Relaxed crystal structures

Y2AgS (Cmcm), relaxed in r2SCAN:
{"group": "Cmcm", "cell": {"a": 3.952, "b": 23.047, "c": 4.053}, "sites": [["Y", "4c", 0, 0.0755, 0.25], ["Y", "4c", 0, 0.3124, 0.25], ["Ag", "4c", 0, 0.4579, 0.25], ["S", "4c", 0, 0.1942, 0.25]]}

HfSe2S (P21/m), relaxed in r2SCAN:
{"group": "P2_1/m", "cell": {"a": 5.289, "b": 3.682, "c": 9.579, "beta": 97.62}, "sites": [["Hf", "2e", 0.2163, 0.25, 0.3573], ["Se", "2e", 0.0486, 0.25, 0.8159], ["Se", "2e", 0.606, 0.25, 0.8182], ["S", "2e", 0.7384, 0.25, 0.4529]]}

GeSCl2 (Pnna), relaxed in r2SCAN:
{"group": "Pnna", "cell": {"a": 5.88, "b": 5.342, "c": 15.63}, "sites": [["Ge", "4c", 0.25, 0, 0.1775], ["S", "4d", 0.0189, 0.25, 0.25], ["Cl", "8e", 0.0208, 0.7051, 0.4019]]}

Sc2GeS (R-3m), relaxed in r2SCAN:
{"group": "R-3m", "cell": {"a": 3.781, "c": 18.88}, "sites": [["Sc", "6c", 0, 0, 0.2503], ["Ge", "3a", 0, 0, 0], ["S", "3b", 0, 0, 0.5]]}

Sc2GeS (I41/amd), relaxed in r2SCAN:
{"group": "I4_1/amd", "origin": 1, "cell": {"a": 5.376, "c": 10.748}, "sites": [["Ge", "4a", 0, 0, 0], ["S", "4b", 0, 0, 0.5], ["Sc", "8e", 0, 0, 0.251]]}

Mg2SeS (R-3m), relaxed in r2SCAN:
{"group": "R-3m", "cell": {"a": 3.768, "c": 18.468}, "sites": [["Mg", "6c", 0, 0, 0.2468], ["Se", "3a", 0, 0, 0], ["S", "3b", 0, 0, 0.5]]}

Y2AgS (R-3m), relaxed in r2SCAN:
{"group": "R-3m", "cell": {"a": 3.894, "c": 21.716}, "sites": [["Y", "6c", 0, 0, 0.2421], ["Ag", "3a", 0, 0, 0], ["S", "3b", 0, 0, 0.5]]}
